Relaxed structures from a DFT study of an O vacancy holding one H in amorphous In-Ga-Zn oxide (In:Ga:Zn = 2:1:2)

They can include metastable forms and reference structures, such as a clean host or a free molecule. Learned potentials proposed many of the starting structures, and made any amorphous part.

A periodic cell (Ga14In28O91Zn28), relaxed in r2SCAN:
161
Lattice="12.7228 0 0 0 12.7228 0 0 0 12.7228" pbc="T T T"
Ga 4.777 10.709 0.033
Zn 9.011 0.737 0.114
O 4.946 8.823 0.083
Zn 5.93 5.508 0.15
Zn 0.816 6.799 0.298
O 5.474 0.882 0.414
Ga 2.071 12.582 0.405
In 8.174 3.496 0.508
O 3.358 3.913 0.521
O 12.592 2.553 0.585
In 8.525 7.065 0.581
Ga 1.68 2.864 0.666
O 3.024 11.005 0.684
O 7.867 9.056 0.807
Zn 1.324 9.752 0.76
O 8.082 11.973 0.87
O 6.229 3.894 1.024
O 9.207 5.142 1.089
O 12.447 8.186 1.161
Ga 11.521 12.268 1.19
O 2.628 1.372 1.308
In 4.687 2.496 1.396
O 10.644 10.576 1.369
Ga 8.76 10.464 1.525
O 0.609 12.047 1.473
O 6.501 6.702 1.571
O 2.47 6.879 1.565
O 8.077 1.844 1.738
O 5.492 10.93 1.808
In 6.564 0.148 2.041
In 6.05 8.783 1.953
Zn 3.053 5.101 2.066
O 10.65 0.698 2.31
Zn 11.775 2.356 2.283
O 1.529 3.914 2.343
O 9.678 7.532 2.434
Ga 11.503 7.854 2.688
O 1.774 9.586 2.742
Zn 3.677 10.762 2.78
In 9.875 5.376 3.051
Ga 2.633 7.977 3.065
O 5.155 1.592 3.227
Zn 1.27 12.716 3.191
O 11.818 6.18 3.349
O 4.286 8.768 3.301
O 10.537 3.414 3.391
O 4.336 5.042 3.447
O 8.758 10.306 3.371
In 9.116 1.732 3.527
In 6.255 5.916 3.531
O 0.358 1.683 3.748
O 6.849 8.069 3.81
Zn 10.64 10.907 3.806
O 7.54 0.305 3.936
Ga 1.352 3.231 3.999
Zn 8.739 8.335 3.973
O 11.674 9.141 3.986
O 2.969 12.121 4.001
O 12.359 11.824 4.089
O 8.109 5.308 4.167
Zn 0.681 10.194 4.201
Zn 3.639 1.248 4.476
O 2.068 7.097 4.614
Zn 6.312 1.662 4.912
Zn 0.166 6.142 4.913
O 5.841 10.724 5.033
Zn 3.469 5.603 5.09
In 7.838 11.317 5.076
O 2.625 2.736 5.216
O 0.325 4.243 5.189
O 10.194 1.524 5.296
Zn 11.171 3.448 5.344
In 5.496 8.63 5.294
In 12.068 0.716 5.385
O 7.743 2.764 5.492
O 5.271 6.441 5.481
O 9.464 7.782 5.634
O 9.844 10.833 5.658
O 4.911 0.874 6.025
Zn 8.341 4.585 5.966
In 11.148 8.923 6.06
O 0.691 9.996 6.146
In 4.21 11.503 6.114
O 12.548 7.33 6.412
In 1.828 8.288 6.44
O 3.737 9.225 6.414
O 10.178 4.552 6.535
Zn 8.812 1.726 6.723
O 2.659 5.308 6.847
O 8.042 12.594 6.839
O 12.313 2.318 6.993
In 1.386 3.535 6.995
Zn 8.246 7.489 7.025
O 6.632 8.631 7.147
O 11.816 12.415 7.139
O 2.681 12.471 7.091
In 5.565 5.471 7.286
O 7.616 5.676 7.569
In 0.984 11.521 7.692
In 9.919 11.534 7.668
O 5.127 3.544 7.782
In 4.102 1.582 7.866
O 10.611 9.579 7.932
O 5.265 11.209 8.024
Ga 6.818 12.2 8.209
Zn 12.576 6.75 8.257
O 9.836 2.045 8.353
In 10.815 3.953 8.396
O 0.072 4.833 8.386
In 4.74 8.952 8.367
Ga 11.686 1.198 8.521
Ga 2.847 6.115 8.517
O 4.544 6.791 8.514
O 1.698 7.588 8.462
O 2.35 2.595 8.583
O 6.197 1.071 8.876
O 8.138 11.075 8.949
Zn 7.542 9.259 8.974
O 8.85 7.777 9.07
O 0.592 0.469 9.154
Zn 6.343 3.098 9.173
O 0.245 10.405 9.231
O 3.109 9.837 9.383
Ga 10.387 8.786 9.532
O 10.649 12.508 9.481
In 8.258 5.799 9.736
Zn 3.983 11.474 9.695
O 3.715 0.659 9.799
O 7.969 3.76 9.792
O 10.296 5.316 9.911
O 11.896 7.695 9.875
O 11.873 2.679 9.991
O 2.45 5.243 10.041
O 6.008 8.946 9.984
Ga 1.996 1.309 10.095
Zn 8.9 2.088 10.153
In 1.363 9.003 10.188
In 0.683 4.144 10.313
Zn 9.1 11.74 10.588
In 12.368 11.847 10.684
O 5.354 2.922 10.892
O 10.1 10.049 10.865
O 7.99 0.552 11.014
In 5.78 0.82 11.066
Ga 11.254 6.331 11.072
In 3.795 4.168 11.164
O 5.215 11.52 11.229
Zn 5.867 7.667 11.271
O 1.946 2.812 11.358
O 1.469 0.065 11.461
O 7.369 6.38 11.579
O 4.557 6.151 11.733
Zn 11.451 2.11 11.842
O 12.713 5.519 11.814
O 0.174 10.214 11.95
O 9.545 2.508 12.031
O 1.851 8.174 12.009
O 10.227 7.436 12.087
O 11.091 0.103 12.2
In 11.158 9.256 12.511
Zn 3.508 7.506 12.624

A periodic cell (Ga14HIn28O90Zn28, charge +1), relaxed in r2SCAN:
161
Lattice="12.7228 0 0 0 12.7228 0 0 0 12.7228" pbc="T T T"
Zn 6.106 5.577 0.075
O 4.964 8.879 0.086
Ga 4.938 10.728 0.081
O 5.991 3.689 0.174
Zn 0.838 6.737 0.241
Zn 9.3 0.829 0.433
O 4.932 0.996 0.408
Ga 3.105 0.337 0.454
O 3.191 3.99 0.472
In 8.551 7.07 0.513
O 8.136 11.947 0.543
O 12.602 2.519 0.612
O 7.883 9.089 0.728
Ga 1.633 2.939 0.778
O 3.286 11.218 0.835
O 8.881 4.972 0.866
Zn 1.424 10.39 0.906
Ga 11.661 12.198 1.173
O 12.412 7.901 1.263
O 10.703 10.542 1.328
Ga 8.808 10.481 1.44
O 2.533 6.992 1.507
O 0.712 12.126 1.455
O 7.953 1.897 1.602
In 4.718 2.914 1.649
O 6.531 6.676 1.573
O 2.597 1.592 1.713
O 5.732 11.02 1.798
In 6.521 0.302 1.922
In 6.135 8.767 1.937
O 10.528 0.645 2.094
Zn 2.955 5.233 2.074
Zn 11.753 2.238 2.276
O 1.371 4.121 2.333
O 9.61 7.41 2.378
O 1.824 9.684 2.746
In 9.678 5.151 2.782
Ga 11.458 7.61 2.789
Zn 3.852 10.864 2.861
O 4.555 4.672 3.007
Ga 2.67 8.065 3.012
Zn 1.433 0.144 3.07
O 5.281 1.667 3.214
O 4.346 8.9 3.203
O 10.45 3.261 3.319
O 8.782 10.278 3.29
In 9.014 1.715 3.514
In 6.264 5.869 3.506
O 11.483 5.952 3.549
Zn 10.686 10.802 3.732
O 0.361 1.703 3.818
O 6.848 8.041 3.82
O 7.533 0.245 3.868
O 3.14 12.312 3.946
Ga 1.188 3.386 3.964
Zn 8.757 8.213 3.968
O 11.66 9.024 3.956
O 12.387 11.784 4.013
O 8.106 5.261 4.162
Zn 0.676 10.147 4.203
Zn 3.658 1.485 4.437
O 2.334 6.954 4.437
Zn 6.328 1.677 4.94
O 2.736 3.184 4.981
Zn 3.447 5.202 5.019
In 7.891 11.266 5.018
O 5.866 10.708 5.126
In 5.371 8.586 5.197
O 10.261 1.327 5.31
O 7.908 2.678 5.314
Zn 11.097 3.146 5.267
O 0.137 4.134 5.283
O 5.131 6.226 5.288
Zn 11.651 5.772 5.442
In 12.194 0.522 5.461
O 9.937 10.891 5.618
O 9.483 7.835 5.684
Zn 8.398 4.552 5.959
O 4.843 1.08 6.055
In 11.21 8.968 6.087
O 0.659 9.7 6.115
In 4.236 11.682 6.081
In 1.793 7.882 6.244
O 10.324 4.534 6.41
O 3.648 9.071 6.35
O 12.39 7.19 6.471
Zn 8.802 1.613 6.692
O 2.454 12.307 6.798
O 2.581 5.361 6.858
O 8.113 12.429 6.928
In 1.312 3.614 6.999
O 6.406 8.151 7.042
O 12.303 2.193 7.123
Zn 8.313 7.631 7.147
In 5.784 5.814 7.244
O 12.09 12.245 7.266
O 5.739 3.734 7.514
O 7.861 5.686 7.624
In 1.21 11.085 7.738
In 10.02 11.609 7.669
O 10.425 9.607 7.931
In 4.474 2.074 7.997
O 5.3 11.201 7.974
In 4.662 8.928 8.227
Zn 12.615 6.686 8.312
Ga 6.828 12.199 8.282
O 2.41 2.455 8.353
O 9.091 2.497 8.388
In 10.786 3.813 8.379
O 0.035 4.755 8.406
O 1.714 7.562 8.397
Ga 2.868 6.095 8.547
Ga 12.125 1.043 8.601
O 4.555 6.776 8.621
O 6.318 1.167 8.753
Zn 6.995 3.116 8.929
O 8.802 7.922 9.193
O 2.988 9.996 9.224
O 0.093 10.205 9.204
O 10.567 0.149 9.323
Zn 7.597 9.385 9.485
O 7.958 11.264 9.47
O 0.756 0.221 9.609
Ga 10.487 8.794 9.553
Zn 4.215 11.382 9.715
O 3.804 0.547 9.751
O 10.276 5.271 9.83
In 8.274 5.868 9.807
Ga 2.177 1.377 9.933
O 11.92 2.573 9.88
O 11.895 7.6 9.868
O 5.812 9.106 9.94
O 2.473 5.089 9.973
Zn 9.182 1.514 10.131
O 4.922 2.977 10.107
In 1.385 8.936 10.177
In 0.695 4.095 10.343
O 7.694 3.999 10.467
In 12.005 11.53 10.634
O 10.449 10.021 10.92
In 5.503 1.197 11.005
Ga 11.243 6.233 11.043
Zn 5.712 7.695 11.12
O 7.573 1.061 11.249
In 3.904 4.294 11.237
O 1.9 2.651 11.292
O 5.506 11.623 11.318
Zn 7.594 11.812 11.341
O 7.336 6.671 11.522
O 1.891 7.683 11.645
H 2.37 0.262 11.821
Zn 11.666 1.982 11.766
O 12.648 5.379 11.827
O 4.588 6.219 11.771
O 9.759 2.275 11.909
O 0.415 10.127 11.99
O 10.266 7.382 12.06
O 11.332 0.033 12.163
In 8.04 3.329 12.492
Zn 3.496 7.609 12.61
In 11.374 9.103 12.606

A periodic cell (Ga14HIn28O90Zn28, charge +1), relaxed in HSE06:
161
Lattice="12.7228 0 0 0 12.7228 0 0 0 12.7228" pbc="T T T"
Zn 6.113 5.579 0.079
O 4.956 8.877 0.101
Ga 4.934 10.724 0.097
O 6.043 3.693 0.194
Zn 0.824 6.755 0.237
Ga 3.123 0.342 0.449
O 4.937 1.007 0.412
Zn 9.27 0.838 0.453
O 3.212 3.945 0.467
In 8.557 7.078 0.514
O 12.604 2.54 0.606
O 8.12 11.947 0.557
O 7.87 9.085 0.75
Ga 1.639 2.924 0.794
O 3.285 11.226 0.835
O 8.898 4.985 0.865
Zn 1.423 10.398 0.898
Ga 11.638 12.191 1.149
O 12.383 7.907 1.253
O 10.678 10.541 1.297
Ga 8.794 10.482 1.446
O 2.535 6.976 1.523
O 0.674 12.1 1.469
O 7.943 1.892 1.624
In 4.768 2.922 1.639
O 6.539 6.683 1.577
O 2.573 1.562 1.714
O 5.724 11.024 1.807
In 6.52 0.296 1.934
In 6.125 8.761 1.946
O 10.525 0.648 2.077
Zn 2.972 5.21 2.061
Zn 11.741 2.242 2.264
O 1.387 4.106 2.337
O 9.597 7.408 2.38
O 1.822 9.665 2.743
In 9.669 5.156 2.783
Ga 11.439 7.614 2.778
Zn 3.826 10.862 2.866
Zn 1.427 0.162 3.044
O 4.594 4.669 2.961
Ga 2.674 8.055 3.021
O 5.284 1.663 3.199
O 4.344 8.899 3.212
O 10.432 3.265 3.31
O 8.769 10.292 3.294
In 9.004 1.725 3.518
In 6.264 5.871 3.503
O 11.465 5.96 3.543
Zn 10.667 10.803 3.749
O 0.347 1.707 3.819
O 6.826 8.037 3.825
O 7.537 0.247 3.874
O 3.117 12.312 3.948
Ga 1.198 3.374 3.966
Zn 8.739 8.22 3.963
O 11.638 9.022 3.952
O 12.36 11.786 4.028
O 8.1 5.26 4.15
Zn 0.651 10.152 4.173
Zn 3.664 1.466 4.432
O 2.34 6.968 4.461
Zn 6.326 1.681 4.929
O 2.747 3.182 4.962
In 7.887 11.28 5.027
Zn 3.437 5.199 5.057
In 5.367 8.587 5.205
O 5.88 10.703 5.157
O 10.255 1.341 5.301
O 7.906 2.68 5.312
Zn 11.094 3.158 5.256
O 0.149 4.123 5.282
O 5.136 6.192 5.284
In 12.169 0.534 5.444
Zn 11.685 5.766 5.431
O 9.908 10.889 5.625
O 9.464 7.858 5.685
Zn 8.41 4.559 5.95
O 4.848 1.078 6.057
In 11.201 8.95 6.075
O 0.653 9.696 6.092
In 4.278 11.684 6.121
In 1.797 7.909 6.249
O 10.333 4.535 6.413
O 3.662 9.046 6.37
O 12.394 7.197 6.462
Zn 8.797 1.622 6.697
O 2.503 12.261 6.843
O 2.57 5.317 6.875
O 8.126 12.434 6.946
In 1.297 3.6 7.012
O 6.39 8.133 7.031
O 12.314 2.183 7.114
Zn 8.297 7.623 7.144
In 5.78 5.807 7.239
O 12.092 12.256 7.24
O 5.722 3.742 7.538
O 7.846 5.686 7.631
In 1.169 11.089 7.682
In 10.034 11.609 7.656
O 10.48 9.624 7.921
In 4.482 2.077 7.995
O 5.328 11.202 7.99
In 4.672 8.898 8.244
O 2.428 2.442 8.332
Zn 12.625 6.679 8.301
Ga 6.844 12.211 8.301
O 9.106 2.506 8.391
In 10.775 3.826 8.386
O 0.028 4.745 8.411
O 1.72 7.552 8.383
Ga 2.862 6.08 8.54
Ga 12.118 1.055 8.6
O 4.545 6.752 8.601
O 6.309 1.175 8.75
Zn 6.966 3.131 8.965
O 8.819 7.935 9.175
O 0.158 10.222 9.205
O 10.574 0.143 9.297
O 3.054 9.938 9.276
Ga 10.502 8.797 9.533
Zn 7.613 9.397 9.492
O 7.958 11.273 9.487
O 0.745 0.246 9.607
Zn 4.217 11.386 9.709
O 3.806 0.552 9.771
O 10.269 5.288 9.822
In 8.277 5.884 9.804
O 11.893 7.599 9.848
Ga 2.179 1.384 9.919
O 11.902 2.587 9.876
O 5.843 9.066 9.93
O 2.456 5.091 9.975
Zn 9.183 1.511 10.126
O 4.922 2.981 10.136
In 1.424 8.939 10.17
In 0.678 4.1 10.351
O 7.711 4.022 10.472
In 12.033 11.526 10.621
O 10.481 10.024 10.891
In 5.495 1.199 11.013
Ga 11.234 6.253 11.03
O 7.558 1.063 11.234
In 3.879 4.297 11.23
Zn 5.731 7.708 11.167
O 1.885 2.657 11.269
O 5.498 11.618 11.338
Zn 7.569 11.823 11.353
O 7.356 6.676 11.526
O 1.887 7.708 11.659
H 2.371 0.271 11.823
Zn 11.662 1.972 11.768
O 12.635 5.397 11.808
O 4.591 6.205 11.776
O 9.747 2.261 11.917
O 0.41 10.126 11.982
O 11.354 0.024 12.138
O 10.265 7.4 12.056
In 8.067 3.355 12.485
Zn 3.492 7.585 12.62
In 11.373 9.117 12.588

A periodic cell (Ga14In28O91Zn28), relaxed in HSE06:
161
Lattice="12.7228 0 0 0 12.7228 0 0 0 12.7228" pbc="T T T"
Ga 4.772 10.715 0.046
Zn 8.998 0.745 0.125
O 4.943 8.829 0.096
Zn 5.95 5.524 0.155
Zn 0.802 6.815 0.292
O 5.494 0.882 0.417
Ga 2.06 12.581 0.388
In 8.186 3.498 0.532
O 3.36 3.899 0.529
O 12.594 2.577 0.578
In 8.529 7.076 0.587
Ga 1.682 2.857 0.665
O 3.015 11.01 0.676
O 7.858 9.055 0.834
Zn 1.311 9.76 0.757
O 8.08 11.981 0.899
O 6.228 3.869 0.953
O 9.183 5.154 1.108
O 12.427 8.19 1.162
Ga 11.507 12.262 1.163
O 2.629 1.364 1.281
O 10.629 10.574 1.34
In 4.696 2.487 1.378
Ga 8.754 10.467 1.533
O 0.593 12.055 1.451
O 6.505 6.71 1.587
O 2.465 6.883 1.569
O 8.07 1.858 1.758
O 5.485 10.934 1.815
In 6.56 0.153 2.048
In 6.038 8.786 1.962
Zn 3.05 5.099 2.068
O 10.639 0.709 2.267
Zn 11.765 2.366 2.271
O 1.541 3.899 2.35
O 9.669 7.533 2.44
Ga 11.489 7.857 2.687
O 1.763 9.581 2.741
Zn 3.659 10.769 2.777
In 9.86 5.381 3.057
Ga 2.633 7.985 3.064
Zn 1.243 0.004 3.168
O 5.154 1.604 3.216
O 4.281 8.778 3.304
O 10.516 3.421 3.386
O 4.341 5.095 3.444
O 11.79 6.19 3.367
O 8.757 10.317 3.377
In 9.123 1.721 3.519
In 6.255 5.945 3.547
O 0.333 1.69 3.746
O 6.831 8.084 3.818
Zn 10.634 10.897 3.829
O 7.539 0.308 3.934
Ga 1.346 3.22 4
Zn 8.726 8.341 3.974
O 11.662 9.135 3.995
O 2.938 12.136 3.968
O 12.344 11.831 4.086
O 8.101 5.322 4.17
Zn 0.668 10.199 4.202
Zn 3.639 1.221 4.477
O 2.07 7.12 4.621
Zn 6.308 1.672 4.909
Zn 0.172 6.144 4.912
Zn 3.475 5.637 5.097
O 5.856 10.722 5.071
In 7.839 11.335 5.08
O 2.605 2.708 5.211
O 0.331 4.243 5.186
O 10.198 1.517 5.277
Zn 11.174 3.45 5.335
In 5.497 8.634 5.311
In 12.063 0.719 5.378
O 7.746 2.76 5.5
O 5.284 6.443 5.5
O 9.446 7.791 5.641
O 9.823 10.821 5.669
O 4.908 0.869 6.034
Zn 8.347 4.579 5.965
In 11.136 8.896 6.059
O 0.708 9.995 6.143
In 4.246 11.493 6.164
O 12.553 7.337 6.411
In 1.83 8.3 6.445
O 3.749 9.21 6.433
O 10.181 4.532 6.545
Zn 8.829 1.723 6.72
O 2.653 5.291 6.843
O 8.055 12.593 6.844
O 12.317 2.312 6.982
In 1.391 3.52 6.984
Zn 8.234 7.482 7.037
O 2.693 12.426 7.091
O 11.822 12.417 7.122
O 6.619 8.618 7.158
In 5.573 5.465 7.294
O 7.612 5.668 7.582
In 0.976 11.527 7.674
In 9.938 11.52 7.662
O 5.146 3.54 7.765
In 4.118 1.585 7.87
O 10.644 9.576 7.925
O 5.3 11.2 8.041
Ga 6.842 12.205 8.219
Zn 12.589 6.745 8.253
O 9.846 2.057 8.365
In 10.834 3.951 8.396
O 0.08 4.826 8.392
In 4.745 8.915 8.377
Ga 11.69 1.201 8.516
O 2.361 2.574 8.549
Ga 2.842 6.096 8.508
O 4.537 6.765 8.507
O 1.71 7.583 8.453
O 6.208 1.062 8.893
O 8.161 11.074 8.94
Zn 7.537 9.266 8.982
O 0.592 0.473 9.142
O 8.849 7.777 9.066
Zn 6.321 3.096 9.195
O 0.298 10.415 9.233
O 3.151 9.806 9.412
Ga 10.386 8.782 9.518
O 10.673 12.491 9.458
In 8.262 5.801 9.743
Zn 4.015 11.46 9.692
O 3.712 0.644 9.772
O 7.934 3.779 9.83
O 10.289 5.312 9.901
O 11.881 7.685 9.861
O 11.883 2.687 9.99
O 2.459 5.218 10.027
O 6.009 8.926 9.982
Ga 2.005 1.309 10.076
Zn 8.891 2.118 10.17
In 1.395 9.005 10.179
In 0.683 4.148 10.319
Zn 9.128 11.752 10.572
In 12.391 11.848 10.671
O 5.299 2.892 10.877
O 10.093 10.028 10.855
O 8 0.555 11.019
In 5.789 0.815 11.072
Ga 11.245 6.333 11.059
In 3.788 4.173 11.184
O 1.946 2.815 11.345
Zn 5.879 7.685 11.305
O 5.213 11.531 11.251
O 1.469 0.071 11.446
O 7.384 6.404 11.582
O 4.553 6.147 11.749
Zn 11.449 2.107 11.841
O 12.708 5.532 11.794
O 0.162 10.216 11.943
O 1.845 8.177 11.998
O 9.542 2.517 12.051
O 10.236 7.43 12.099
O 11.095 0.096 12.173
In 11.156 9.258 12.495
Zn 3.501 7.508 12.627

A periodic cell (Ga14In28O91Zn28), relaxed in r2SCAN:
161
Lattice="12.7228 0 0 0 12.7228 0 0 0 12.7228" pbc="T T T"
O 4.905 8.729 0.103
Ga 3.213 0.282 0.162
O 5.011 0.863 0.442
Zn 8.687 1.209 0.381
O 12.437 2.424 0.492
O 3.362 3.659 0.545
Zn 0.736 6.283 0.521
In 8.58 7.134 0.541
Ga 1.519 2.887 0.571
Zn 5.764 5.412 0.643
O 3.146 11.191 0.573
O 7.793 9.143 0.707
O 7.947 11.973 0.715
O 8.995 5.051 0.886
Zn 1.296 10.372 0.913
Ga 11.322 12.303 0.942
O 10.593 10.538 1.145
O 2.281 1.318 1.297
O 12.437 7.809 1.268
O 0.325 11.982 1.335
Ga 8.77 10.492 1.448
In 5.16 2.721 1.606
O 6.664 6.782 1.604
O 2.7 6.794 1.725
O 7.456 1.895 1.836
O 1.065 4.399 1.762
O 5.463 10.892 1.817
O 10.188 0.776 1.858
In 6.067 8.779 1.994
In 6.369 0.052 2.132
Zn 11.478 2.342 2.08
Zn 3.12 4.917 2.132
O 5.154 4.666 2.433
O 9.661 7.517 2.386
Zn 1.166 0.358 2.661
O 1.814 9.64 2.673
In 9.734 5.268 2.797
Ga 11.513 7.732 2.827
Zn 3.625 10.805 2.794
Ga 2.63 8.022 3.068
O 4.952 1.433 3.33
O 10.276 3.312 3.282
O 4.302 8.87 3.321
O 8.828 10.352 3.302
O 0.223 2.003 3.392
In 8.867 1.727 3.511
Ga 0.976 3.725 3.555
In 6.364 5.949 3.556
O 11.537 6.056 3.586
Zn 10.75 10.948 3.72
O 2.601 12.081 3.817
O 2.744 4.066 3.902
O 6.86 8.117 3.877
Zn 8.778 8.336 3.928
O 11.744 9.188 3.927
O 7.447 0.185 4.003
O 12.332 12.012 3.994
O 8.184 5.336 4.192
Zn 0.949 10.621 4.157
Zn 3.284 1.066 4.602
O 2.252 7.237 4.686
Zn 6.145 1.583 4.948
Zn 3.142 5.493 5.099
In 7.922 11.228 5.113
O 10.293 1.373 5.234
Zn 11.028 3.238 5.175
O 0.109 4.157 5.162
O 5.019 6.216 5.181
In 5.313 8.585 5.242
In 12.468 0.866 5.335
O 7.775 2.62 5.321
O 5.928 10.671 5.273
Zn 11.772 5.847 5.484
O 9.52 7.962 5.635
O 9.958 10.933 5.604
O 1.728 1.609 5.673
Zn 8.416 4.491 5.904
In 11.262 9.073 5.992
O 4.715 0.849 6.124
O 0.823 10.077 6.081
O 10.329 4.628 6.373
In 1.82 8.284 6.417
O 12.465 7.365 6.458
Zn 8.854 1.563 6.607
O 3.765 9.269 6.62
In 4.492 11.445 6.594
In 1.254 3.336 6.878
O 2.666 4.919 6.918
Zn 8.267 7.612 6.97
O 6.362 8.023 6.979
In 5.718 5.654 7.094
O 8.139 12.397 7.052
O 12.051 2.387 7.202
O 12.207 12.483 7.162
O 5.669 3.561 7.386
O 7.792 5.668 7.428
In 10.183 11.711 7.546
In 1.173 11.418 7.756
O 10.834 9.788 7.897
In 4.375 2.017 7.95
O 3.11 12.018 8.057
O 9.019 2.475 8.328
In 10.736 3.897 8.349
Zn 12.677 6.688 8.251
O 5.597 10.878 8.331
O 0.054 4.78 8.374
O 1.815 7.459 8.392
O 2.347 2.262 8.451
Ga 2.832 5.869 8.502
O 4.517 6.545 8.491
In 4.882 8.661 8.492
Ga 6.975 12.103 8.51
Ga 12.055 1.177 8.631
Zn 7.113 3.019 8.588
O 6.149 0.996 8.848
O 9.013 7.982 8.925
O 10.53 0.208 9.205
O 0.504 10.209 9.256
Ga 10.65 8.813 9.416
O 0.675 0.286 9.608
In 8.073 6.125 9.585
Zn 7.788 9.369 9.576
O 8.107 11.188 9.675
O 10.042 5.269 9.84
O 11.935 7.533 9.816
O 6.438 8.128 9.823
Zn 3.989 11.312 9.789
O 11.794 2.665 9.877
O 3.527 9.442 9.946
O 7.302 4.219 10.027
O 2.554 4.976 10.042
Ga 2.16 1.379 10.081
Zn 9.183 1.421 10.104
O 4.446 2.527 10.153
In 0.662 4.137 10.316
In 1.543 8.763 10.321
In 12.139 11.473 10.624
O 10.599 9.983 10.818
O 3.261 0.177 10.986
Ga 11.136 6.223 10.975
In 5.606 1.104 11.073
O 7.651 0.852 11.228
In 4.045 4.173 11.313
O 5.567 11.455 11.315
O 1.702 2.648 11.361
Zn 5.865 7.478 11.477
Zn 7.595 11.628 11.523
O 7.524 6.342 11.631
Zn 11.406 2.061 11.707
O 9.489 2.515 11.818
O 12.454 5.274 11.785
O 1.694 7.41 11.834
O 11.165 0.069 11.905
O 0.475 10.031 11.933
In 8.067 4.071 11.978
O 4.59 6.094 11.974
O 10.245 7.432 12.011
O 6.054 3.621 12.561
In 11.447 9.037 12.571
Zn 3.352 7.446 12.684
Ga 4.807 10.569 12.715

A periodic cell (Ga14HIn28O90Zn28, charge +1), relaxed in r2SCAN:
161
Lattice="12.7228 0 0 0 12.7228 0 0 0 12.7228" pbc="T T T"
Zn 6.103 5.653 0.113
O 4.956 8.889 0.141
Ga 4.918 10.741 0.148
Zn 0.864 6.758 0.241
O 3.21 4.174 0.336
O 6.087 3.786 0.386
O 3.207 11.369 0.424
Zn 9.339 0.836 0.488
O 8.168 11.97 0.53
O 12.62 2.618 0.608
Ga 1.683 3.038 0.628
In 8.597 7.108 0.581
O 5.032 0.912 0.677
O 7.872 9.111 0.777
O 9.005 5.036 0.916
Zn 1.467 10.479 0.864
Ga 11.663 12.206 1.142
O 12.403 7.879 1.273
O 10.71 10.558 1.335
Ga 3.364 0.211 1.352
O 0.722 12.219 1.402
O 2.572 7.074 1.491
Ga 8.813 10.51 1.464
O 8.05 1.953 1.635
O 2.707 1.86 1.654
In 4.659 3.037 1.676
O 6.531 6.692 1.66
O 5.717 11.044 1.854
In 6.622 0.377 1.994
In 6.133 8.764 1.988
O 10.581 0.662 2.098
Zn 2.92 5.308 2.096
Zn 11.772 2.279 2.256
O 1.393 4.153 2.324
O 9.63 7.441 2.432
O 1.735 9.776 2.692
Ga 11.484 7.62 2.823
In 9.702 5.182 2.857
Ga 2.623 8.196 2.985
O 4.483 4.75 3.156
O 3.219 12.459 3.249
Zn 1.194 12.713 3.175
O 5.336 1.825 3.273
O 4.35 8.896 3.285
O 8.76 10.295 3.314
O 10.473 3.276 3.352
Zn 4.376 10.872 3.359
In 9.034 1.747 3.59
In 6.242 5.953 3.618
O 11.514 5.963 3.582
O 7.656 0.208 3.796
O 0.326 1.676 3.811
Zn 10.626 10.823 3.813
Ga 1.203 3.349 3.923
O 6.858 8.13 3.899
Zn 8.776 8.265 4.005
O 11.58 9.033 4.007
O 12.361 11.761 4.078
O 8.096 5.285 4.184
Zn 0.613 10.052 4.209
Zn 3.684 1.376 4.386
O 2.093 7.202 4.398
Zn 6.14 2.261 5.019
O 2.667 2.954 4.988
O 5.676 10.805 4.993
In 7.8 11.31 5.037
Zn 3.816 4.689 5.143
O 7.963 2.729 5.348
Zn 11.117 3.165 5.287
O 0.17 4.094 5.282
In 5.389 8.564 5.33
O 10.271 1.354 5.378
O 5.215 6.376 5.446
In 12.194 0.537 5.519
Zn 11.768 5.753 5.453
O 9.445 7.771 5.72
O 9.812 10.881 5.676
O 4.796 0.952 6.009
Zn 8.451 4.62 5.969
O 0.545 9.713 6.145
O 5.252 3.661 6.166
In 1.75 7.966 6.239
In 11.137 8.934 6.162
In 4.21 11.634 6.349
O 3.654 9.207 6.401
O 2.249 12.172 6.388
O 10.355 4.535 6.468
O 12.361 7.189 6.52
Zn 8.789 1.652 6.73
O 2.702 5.131 6.855
O 8.01 12.52 6.931
In 1.326 3.52 7.009
O 12.367 2.143 7.136
Zn 8.211 7.56 7.129
O 6.578 8.703 7.18
In 5.645 5.396 7.349
O 11.979 12.232 7.294
O 7.718 5.636 7.639
In 4.509 2.316 7.68
In 1.117 11.131 7.707
In 9.885 11.589 7.728
O 10.355 9.602 7.993
O 5.258 11.321 8.122
Zn 12.598 6.67 8.341
In 4.533 8.867 8.297
Ga 6.773 12.361 8.334
O 2.515 2.315 8.363
In 10.762 3.832 8.439
O 0.059 4.728 8.434
O 1.735 7.509 8.353
O 9.017 2.518 8.474
Ga 2.863 6.023 8.477
O 4.534 6.776 8.461
Ga 12.088 1.025 8.624
O 6.098 1.309 8.758
O 5.27 3.96 8.946
Zn 7.367 9.429 8.98
O 8.678 7.905 9.186
O 2.928 10.029 9.212
O 0.072 10.191 9.184
Zn 7.06 2.941 9.301
O 10.531 0.137 9.353
O 7.945 11.28 9.356
O 0.763 0.173 9.54
Ga 10.337 8.758 9.61
O 11.882 2.56 9.874
O 2.538 5.003 9.932
O 10.207 5.268 9.874
In 8.202 5.894 9.854
O 11.824 7.603 9.852
Zn 4.257 11.246 9.916
Ga 2.185 1.309 9.954
O 5.715 9.203 9.95
Zn 9.253 1.457 10.197
In 1.35 8.939 10.174
O 3.675 0.346 10.287
In 0.731 4.082 10.369
In 11.978 11.494 10.62
O 7.614 4.084 10.686
In 4.187 4.388 11
Ga 11.228 6.234 11.05
O 10.41 10.023 10.951
O 7.514 1.004 11.099
H 4.701 2.672 11.142
In 5.428 1.005 11.247
O 1.764 2.523 11.314
Zn 5.893 7.907 11.252
Zn 7.693 11.735 11.295
O 5.657 11.551 11.41
O 4.707 6.3 11.65
O 7.38 6.741 11.615
O 1.902 7.646 11.587
Zn 11.684 2.006 11.797
O 12.661 5.398 11.801
O 9.739 2.263 11.936
O 0.406 10.122 11.98
O 11.354 0.047 12.131
O 10.266 7.406 12.058
Zn 3.52 7.556 12.545
In 11.381 9.107 12.628
In 8.115 3.408 12.657
